Relaxed structures: Nb5S2

One point defect at a time was put into Nb5S2: Nb vacancy (4-fold site); O interstitial. The perfect cell has 35 atoms. Its lattice was held, and the atoms relaxed.

A neutral Nb vacancy (4-fold site) in Nb5S2 (I4/mmm), 35-atom cell, relaxed in r2SCAN:
{"group": "I4", "cell": {"a": 7.424, "c": 22.272}, "sites": [["Nb", "2a", 0, 0, 0.2283], ["Nb", "2a", 0, 0, 0.3738], ["Nb", "2a", 0, 0, 0.6481], ["Nb", "2a", 0, 0, 0.7977], ["Nb", "8c", 0.095, 0.2946, 0.8732], ["Nb", "8c", 0.0999, 0.3005, 0.4535], ["Nb", "8c", 0.1002, 0.3011, 0.7276], ["Nb", "8c", 0.1004, 0.3, 0.1493], ["Nb", "8c", 0.1027, 0.3, 0.3002], ["S", "2a", 0, 0, 0.1075], ["S", "2a", 0, 0, 0.4941], ["S", "8c", 0.0999, 0.3002, 0.6058], ["S", "8c", 0.1003, 0.2989, 0.9887]]}

A neutral Nb vacancy (4-fold site) in Nb5S2 (I4/mmm), 35-atom cell, relaxed in PBEsol:
{"group": "I4", "cell": {"a": 7.371, "c": 21.319}, "sites": [["Nb", "2a", 0, 0, 0.2263], ["Nb", "2a", 0, 0, 0.3761], ["Nb", "2a", 0, 0, 0.6419], ["Nb", "2a", 0, 0, 0.7982], ["Nb", "8c", 0.0956, 0.2945, 0.8756], ["Nb", "8c", 0.0979, 0.2999, 0.46], ["Nb", "8c", 0.1003, 0.301, 0.7256], ["Nb", "8c", 0.1006, 0.3, 0.143], ["Nb", "8c", 0.102, 0.2999, 0.3007], ["S", "2a", 0, 0, 0.1018], ["S", "2a", 0, 0, 0.5018], ["S", "8c", 0.0989, 0.2955, 0.9953], ["S", "8c", 0.0997, 0.3008, 0.5988]]}

A neutral O interstitial in Nb5S2 (I4/mmm), 35-atom cell, relaxed in r2SCAN:
{"group": "I4", "cell": {"a": 7.424, "c": 22.272}, "sites": [["Nb", "2a", 0, 0, 0.2303], ["Nb", "2a", 0, 0, 0.4118], ["Nb", "2a", 0, 0, 0.5506], ["Nb", "2a", 0, 0, 0.8252], ["Nb", "2a", 0, 0, 0.9706], ["Nb", "8c", 0.0968, 0.2943, 0.3238], ["Nb", "8c", 0.0999, 0.3007, 0.0506], ["Nb", "8c", 0.1009, 0.2997, 0.8979], ["Nb", "8c", 0.1018, 0.3046, 0.472], ["Nb", "8c", 0.1026, 0.3007, 0.7456], ["O", "2a", 0, 0, 0.3205], ["S", "2a", 0, 0, 0.0934], ["S", "2a", 0, 0, 0.7055], ["S", "8c", 0.101, 0.2994, 0.5922], ["S", "8c", 0.1018, 0.306, 0.2016]]}

A neutral O interstitial in Nb5S2 (I4/mmm), 35-atom cell, relaxed in PBEsol:
{"group": "I4", "cell": {"a": 7.371, "c": 21.319}, "sites": [["Nb", "2a", 0, 0, 0.226], ["Nb", "2a", 0, 0, 0.4138], ["Nb", "2a", 0, 0, 0.5569], ["Nb", "2a", 0, 0, 0.8232], ["Nb", "2a", 0, 0, 0.9718], ["Nb", "8c", 0.0964, 0.2942, 0.3222], ["Nb", "8c", 0.1003, 0.3024, 0.0562], ["Nb", "8c", 0.1012, 0.2997, 0.8978], ["Nb", "8c", 0.1021, 0.3008, 0.7399], ["Nb", "8c", 0.1022, 0.3052, 0.474], ["O", "2a", 0, 0, 0.3198], ["S", "2a", 0, 0, 0.0968], ["S", "2a", 0, 0, 0.6992], ["S", "8c", 0.1017, 0.3056, 0.1955], ["S", "8c", 0.1019, 0.2994, 0.5981]]}
